Relaxed structures: Cmcm YSi(001) on Pmc21 AlGaN2(010) [wurtzite (10-10)]

3 cells of YSi(001) on 4 of AlGaN2(010), with [310] along [20-1]; the film is strained by −2.1% and −3.3% in the plane and +1.8% along its normal. The learned potential PET-MAD placed the film on the substrate, for up to three pairs of terminations. DFT then relaxed up to 6 Å on each side of the interface, with the rest of the substrate held and the rest of the film rigid, and the same atoms of each slab alone.

The interface (32 Al, 32 Ga, 64 N, 18 Si and 18 Y atoms), relaxed in r2SCAN+rVV10:
164
Lattice="6.2829 5.0877 0 -6.2829 5.0877 0 0 0 46.08" pbc="T T F"
N 0 1.965 7.131
N -3.141 7.053 7.131
N 0 7.053 7.131
N 3.142 7.053 7.131
Ga 0 0.17 7.345
Ga -3.142 5.258 7.345
Ga 0 5.258 7.345
Ga 3.141 5.258 7.345
Al -1.57 2.531 7.894
Al 1.572 2.531 7.894
Al -1.57 7.619 7.894
Al 1.572 7.619 7.894
N -4.712 4.422 8
N -1.57 4.422 8
N 1.571 4.422 8
N 4.713 4.422 8
N -1.571 1.895 9.735
N 1.57 1.895 9.735
N -1.571 6.983 9.735
N 1.57 6.983 9.735
Al -4.712 5.1 9.819
Al -1.571 5.1 9.819
Al 1.571 5.1 9.819
Al 4.712 5.1 9.819
N -3.142 4.499 10.645
N 0 4.499 10.645
N 3.141 4.499 10.645
N 0 9.587 10.645
Ga -0.001 2.53 10.663
Ga -3.142 7.618 10.663
Ga -0.001 7.618 10.663
Ga 3.141 7.618 10.663
Ga 0 0.002 12.503
N 0 1.963 12.532
Ga -3.142 5.09 12.503
Ga 0 5.09 12.503
Ga 3.142 5.09 12.503
N -3.142 7.051 12.532
N 0 7.051 12.532
N 3.142 7.051 12.532
Al -1.571 2.544 13.404
Al 1.571 2.544 13.404
N -4.712 4.433 13.441
N -1.571 4.433 13.441
N 1.571 4.433 13.441
N 4.712 4.433 13.441
Al -1.571 7.632 13.404
Al 1.571 7.632 13.404
N -1.571 1.889 15.169
N 1.571 1.889 15.169
Al -4.712 5.088 15.206
Al -1.571 5.088 15.206
Al 1.571 5.088 15.206
Al 4.712 5.088 15.206
N -1.571 6.976 15.169
N 1.571 6.977 15.169
Ga -3.142 2.546 16.107
Ga 0 2.546 16.107
Ga 3.142 2.546 16.107
N -3.142 4.507 16.078
N 0 4.507 16.078
N 3.142 4.507 16.078
Ga 0 7.634 16.107
N 0 9.595 16.078
Ga 0 0.002 17.938
Ga -3.142 5.09 17.938
Ga 0 5.09 17.938
Ga 3.142 5.09 17.938
N 0 1.963 17.967
N -3.142 7.051 17.967
N 0 7.051 17.967
N 3.142 7.051 17.967
Al -1.571 2.544 18.839
Al 1.571 2.544 18.839
Al -1.571 7.632 18.839
Al 1.571 7.632 18.839
N -4.712 4.433 18.876
N -1.571 4.433 18.876
N 1.571 4.433 18.876
N 4.712 4.433 18.876
N -1.571 1.889 20.604
N 1.571 1.889 20.604
Al -4.712 5.088 20.641
Al -1.571 5.088 20.641
Al 1.571 5.088 20.641
Al 4.712 5.088 20.641
N -1.571 6.976 20.604
N 1.571 6.977 20.604
Ga -3.142 2.546 21.542
Ga 0 2.546 21.542
Ga 3.142 2.546 21.542
N -3.142 4.507 21.513
N 0 4.507 21.513
N 3.142 4.507 21.513
Ga 0 7.634 21.542
N 0 9.595 21.513
N 0.007 1.951 23.385
Ga -3.15 5.099 23.352
Ga 0.009 5.099 23.352
Ga 3.143 5.08 23.382
N 3.134 7.039 23.385
N -3.143 7.056 23.417
N 0.001 7.056 23.417
Ga -0.001 10.168 23.382
Al -1.571 2.531 24.234
N -1.571 4.425 24.238
Al 1.555 2.545 24.285
N -4.696 4.435 24.3
N 1.555 4.435 24.3
N 4.712 4.436 24.317
Al -1.571 7.645 24.296
Al 1.586 7.633 24.285
N -1.571 1.882 25.979
Al -1.571 5.06 25.974
N 1.532 1.885 26.071
Al -4.671 5.069 26.079
Al 1.529 5.069 26.078
Al 4.712 5.08 26.119
N -1.571 6.963 26.09
N 1.609 6.973 26.071
N 3.107 4.494 26.925
N 0.034 9.582 26.925
Ga 3.112 2.544 27.008
Ga -3.082 2.583 26.995
Ga -0.06 2.583 26.995
N -3.084 4.518 26.973
N -0.057 4.518 26.973
Ga 0.029 7.631 27.009
Y -1.573 5.101 28.84
Y -5.74 5.066 29.059
Y 2.593 5.066 29.058
Si -1.573 2.097 29.168
Si 2.619 2.174 29.385
Si 0.518 7.263 29.386
Si 4.71 5.755 31.085
Y 0.505 2.849 31.211
Si -3.627 5.721 31.152
Si 0.481 5.72 31.152
Y 2.632 7.937 31.211
Y -1.573 7.94 31.268
Y -5.762 5.066 33.111
Y -1.573 5.052 33.132
Y 2.615 5.066 33.111
Si -1.573 2.187 33.162
Si 2.608 2.185 33.163
Si 0.529 7.272 33.163
Y 0.522 2.795 35.087
Si -3.668 5.694 35.072
Si 0.521 5.694 35.072
Si 4.709 5.694 35.072
Y -1.573 7.883 35.087
Y 2.616 7.883 35.087
Si -1.572 2.115 37.044
Y -5.761 4.999 37.025
Y -1.572 4.999 37.025
Y 2.616 4.999 37.025
Si -3.666 7.202 37.044
Si 0.522 7.202 37.044
Y 0.521 2.733 38.994
Si -3.67 5.8 38.976
Si 0.518 5.8 38.976
Si 4.707 5.8 38.976
Y -1.574 7.821 38.994
Y 2.615 7.821 38.994

The strained slab of Cmcm YSi(001) alone (18 Si and 18 Y atoms), relaxed in r2SCAN+rVV10:
36
Lattice="6.2829 5.0877 0 -6.2829 5.0877 0 0 0 23.04" pbc="T T F"
Si -1.573 2.08 6.609
Y -5.762 5.148 6.608
Y -1.573 5.148 6.608
Y 2.615 5.148 6.608
Si -3.667 7.168 6.609
Si 0.521 7.168 6.609
Y 0.521 2.874 8.577
Si -3.667 5.79 8.557
Si 0.521 5.79 8.557
Si 4.71 5.79 8.557
Y -1.573 7.962 8.577
Y 2.615 7.962 8.577
Y -5.762 5.08 10.512
Y -1.573 5.08 10.512
Y 2.615 5.08 10.512
Si -1.573 2.199 10.552
Si 2.616 2.199 10.552
Si 0.521 7.287 10.552
Y 0.522 2.822 12.491
Si -3.668 5.722 12.476
Si 0.52 5.722 12.476
Si 4.709 5.722 12.476
Y -1.573 7.91 12.491
Y 2.616 7.91 12.491
Si -1.572 2.142 14.449
Si 2.617 2.142 14.449
Y -5.761 5.027 14.43
Y -1.572 5.027 14.43
Y 2.616 5.027 14.43
Si 0.523 7.23 14.449
Y 0.521 2.761 16.399
Si -3.67 5.828 16.381
Si 0.518 5.828 16.381
Si 4.707 5.828 16.381
Y -1.574 7.849 16.399
Y 2.615 7.849 16.399
